Relaxed structures from a DFT study of these cases:
- bulk polar (Pca21) Hf0.5Zr0.5O2; ordered alloy, stress-free
- bulk fluorite-type CoSi2; stress-free
- a shorted capacitor of polar (Pca21) Hf0.5Zr0.5O2 (001) between Si-ended CoSi2(001) electrodes; 6 cation planes thick, ordered alloy, fluorite-type CoSi2 strained to fit the film, abrupt single-domain model

They can include metastable forms, forms that only their symmetry keeps from distorting, and reference structures, such as a clean host or a free molecule. Many lattices were held, and may come from another functional. Learned potentials proposed many of the starting structures, and made any amorphous part.

A periodic stack of film and electrode (6 Co, 6 Hf, 24 O, 16 Si and 6 Zr atoms), relaxed in r2SCAN+rVV10 with its third lattice vector free:
58
Lattice="0.0015 5.0351 0 -5.2453 0 0 -2.5001 -0.0496 25.9936" pbc="T T T"
Hf -0.158 4.935 0.002
O -1.89 0.926 0.652
O -4.521 1.613 0.67
O -1.216 3.588 1.245
O -3.862 3.994 1.244
Hf -5.061 2.622 2.503
Zr -2.441 4.981 2.507
O -0.67 0.923 3.203
O -3.301 1.658 3.184
O -1.369 3.598 3.766
O -4.014 3.999 3.768
Zr -2.777 2.621 5.042
Hf -5.4 4.96 5.033
O -1.924 0.892 5.7
O -4.554 1.637 5.724
O -1.206 3.59 6.303
O -3.85 3.999 6.301
Hf -5.054 2.639 7.561
Zr -2.432 4.966 7.57
O -5.893 0.912 8.23
O -3.277 1.677 8.204
O -1.35 3.588 8.838
O -3.997 4.011 8.839
Zr -2.782 2.597 10.08
Hf -5.408 4.986 10.074
O -1.933 0.878 10.695
O -4.559 1.659 10.735
O -1.229 3.58 11.404
O -3.876 4.017 11.402
Hf -4.998 2.744 12.625
Zr -2.381 4.857 12.652
O -6.238 1.235 13.255
O -3.626 1.36 13.257
Si -6.287 3.785 14.911
Si -3.692 3.793 14.914
Si -6.284 1.269 14.981
Si -3.637 1.255 14.984
Co -4.985 0.044 16.236
Co -2.361 2.52 16.229
Si -6.297 1.278 17.691
Si -3.674 1.281 17.687
Si -6.298 3.799 17.655
Si -3.675 3.794 17.655
Co -2.365 0.022 19.046
Co -4.986 2.535 19.046
Si -6.293 1.281 20.434
Si -3.674 1.269 20.427
Si -6.304 3.794 20.379
Si -3.678 3.792 20.389
Co -4.995 -0.022 21.839
Co -2.369 2.567 21.84
Si -3.781 3.691 23.084
Si -6.415 3.905 23.091
Si -3.508 1.142 23.177
Si -6.133 1.404 23.167
O -3.891 3.652 24.757
O -6.518 3.918 24.764
Zr -5.284 2.586 25.965
